Relaxed structures from a DFT study of interstitial B at the Σ3 (111)[1-10] symmetric tilt grain boundary in CsCl-type NiAl

They can include metastable forms and reference structures, such as a clean host or a free molecule. Learned potentials proposed many of the starting structures, and made any amorphous part.

A bicrystal and its third vector (Al64BNi64), relaxed in r2SCAN:
129
Lattice="8.0999 0 0 4.05 7.0148 0 0 0 27.2334" pbc="T T T"
Al 1.014 0.584 0
Al 5.071 0.585 0
Al 3.044 4.099 0
Al 7.093 4.095 0
Ni 5.069 2.926 1.181
Ni 9.117 2.926 1.179
Ni 7.093 6.431 1.181
Ni 11.143 6.433 1.185
Al 3.043 1.756 1.745
Al 7.092 1.756 1.758
Al 5.068 5.264 1.762
Al 9.118 5.264 1.758
Ni 1.017 0.585 2.578
Ni 5.067 0.588 2.584
Ni 3.044 4.096 2.578
Ni 7.093 4.095 2.572
Al 5.07 2.928 3.525
Al 9.117 2.926 3.519
Al 7.093 6.431 3.525
Al 11.143 6.433 3.532
Ni 3.043 1.757 4.261
Ni 7.095 1.757 4.287
Ni 5.068 5.265 4.295
Ni 9.119 5.263 4.286
Al 1.018 0.587 5.111
Al 5.068 0.588 5.114
Al 3.044 4.097 5.111
Al 7.093 4.096 5.104
Ni 5.079 2.939 5.982
Ni 9.112 2.93 5.964
Ni 7.088 6.419 5.982
Ni 11.145 6.433 6.002
Al 3.046 1.756 6.725
Al 7.094 1.755 6.778
Al 5.064 5.267 6.797
Al 9.121 5.266 6.777
Ni 1.02 0.589 7.592
Ni 5.073 0.586 7.594
Ni 3.044 4.094 7.592
Ni 7.092 4.096 7.576
Al 9.115 2.929 8.438
Al 5.076 2.935 8.457
Al 7.09 6.424 8.456
Al 11.147 6.432 8.483
Ni 3.048 1.755 9.127
Ni 7.103 1.773 9.261
Ni 9.11 5.25 9.26
Ni 5.064 5.268 9.32
Al 5.087 0.579 10.043
Al 7.088 4.1 10.039
Al 1.014 0.592 10.059
Al 3.039 4.099 10.059
Ni 5.1 2.97 11.002
Ni 9.072 2.955 10.951
Ni 7.073 6.388 11.001
Ni 11.163 6.424 11.066
Al 3.108 1.721 11.508
Al 7.084 1.761 11.793
Al 9.111 5.274 11.792
Al 5.017 5.296 11.881
Ni 5.063 0.593 12.414
Ni 1.136 0.752 12.441
Ni 2.962 3.914 12.441
Ni 7.035 4.131 12.407
B 2.629 1.998 13.616
Al 5.05 2.884 13.617
Al 8.847 3.086 13.617
Al 7.123 6.473 13.617
Al 11.107 6.456 13.617
Ni 5.063 0.593 14.82
Ni 1.136 0.751 14.792
Ni 2.962 3.915 14.793
Ni 7.035 4.131 14.826
Al 7.084 1.761 15.44
Al 5.017 5.296 15.352
Al 9.111 5.274 15.441
Al 3.108 1.722 15.724
Ni 5.1 2.97 16.232
Ni 7.073 6.388 16.232
Ni 11.163 6.424 16.168
Ni 9.072 2.955 16.282
Al 1.014 0.592 17.174
Al 5.087 0.579 17.19
Al 3.039 4.099 17.175
Al 7.088 4.1 17.194
Ni 5.064 5.268 17.913
Ni 7.103 1.773 17.972
Ni 9.11 5.25 17.973
Ni 3.048 1.755 18.106
Al 5.076 2.935 18.777
Al 9.115 2.929 18.795
Al 7.09 6.424 18.777
Al 11.147 6.433 18.751
Ni 1.02 0.589 19.642
Ni 5.073 0.586 19.64
Ni 3.044 4.094 19.642
Ni 7.092 4.096 19.657
Al 5.064 5.267 20.437
Al 3.046 1.756 20.508
Al 7.094 1.755 20.456
Al 9.121 5.266 20.456
Ni 11.145 6.434 21.231
Ni 5.079 2.939 21.251
Ni 9.112 2.931 21.269
Ni 7.088 6.419 21.252
Al 1.018 0.587 22.122
Al 5.068 0.588 22.119
Al 3.044 4.097 22.122
Al 7.093 4.096 22.129
Ni 7.095 1.758 22.946
Ni 5.068 5.265 22.938
Ni 9.119 5.263 22.947
Ni 3.043 1.757 22.973
Al 5.07 2.928 23.708
Al 9.117 2.927 23.714
Al 7.093 6.431 23.708
Al 11.143 6.433 23.701
Ni 5.067 0.588 24.649
Ni 1.017 0.585 24.656
Ni 3.044 4.096 24.655
Ni 7.093 4.095 24.661
Al 3.043 1.756 25.489
Al 7.092 1.756 25.475
Al 5.068 5.264 25.471
Al 9.118 5.264 25.475
Ni 11.143 6.433 26.049
Ni 5.069 2.926 26.052
Ni 9.117 2.926 26.054
Ni 7.093 6.431 26.052

A bicrystal and its third vector (Al32BNi32), relaxed in r2SCAN:
65
Lattice="4.05 0 0 0 7.0148 -0.0001 0.0001 -0.0004 27.3017" pbc="T T T"
Al 1.034 0.593 0
Al 3.061 4.11 0
Ni 1.035 2.937 1.179
Ni 3.06 6.441 1.184
Al 3.059 1.765 1.748
Al 1.035 5.274 1.76
Ni 1.033 0.596 2.583
Ni 3.06 4.107 2.574
Al 1.032 2.933 3.52
Al 3.055 6.439 3.532
Ni 3.054 1.762 4.264
Ni 1.029 5.267 4.29
Al 1.027 0.589 5.114
Al 3.054 4.099 5.106
Ni 1.03 2.939 5.966
Ni 3.045 6.419 6.001
Al 3.056 1.754 6.734
Al 1.024 5.268 6.788
Ni 1.032 0.586 7.6
Ni 3.053 4.098 7.584
Al 1.033 2.932 8.433
Al 3.046 6.425 8.485
Ni 3.076 1.775 9.156
Ni 1.003 5.249 9.295
Al 1.034 0.565 10.059
Al 3.029 4.091 10.056
Ni 0.992 2.951 10.932
Ni 3.013 6.35 11.078
Al 3.111 1.699 11.564
Al 0.933 5.284 11.852
Ni 2.829 3.946 12.45
Ni 1.153 0.721 12.461
B 2.473 2.032 13.652
Al 0.609 3.017 13.651
Al 3.057 6.496 13.651
Ni 1.153 0.72 14.842
Ni 2.828 3.945 14.853
Al 0.934 5.283 15.451
Al 3.111 1.698 15.739
Ni 3.014 6.35 16.225
Ni 0.992 2.95 16.371
Al 1.034 0.564 17.243
Al 3.029 4.09 17.246
Ni 1.003 5.248 18.007
Ni 3.076 1.775 18.147
Al 3.046 6.424 18.818
Al 1.034 2.931 18.87
Ni 1.033 0.585 19.703
Ni 3.053 4.097 19.719
Al 1.024 5.267 20.514
Al 3.056 1.753 20.569
Ni 1.031 2.938 21.336
Ni 3.045 6.419 21.301
Al 1.027 0.588 22.189
Al 3.054 4.098 22.197
Ni 3.054 1.761 23.039
Ni 1.029 5.266 23.012
Al 1.032 2.932 23.782
Al 3.055 6.438 23.771
Ni 1.033 0.595 24.72
Ni 3.061 4.106 24.729
Al 1.035 5.273 25.542
Al 3.059 1.765 25.554
Ni 1.035 2.936 26.123
Ni 3.06 6.44 26.119
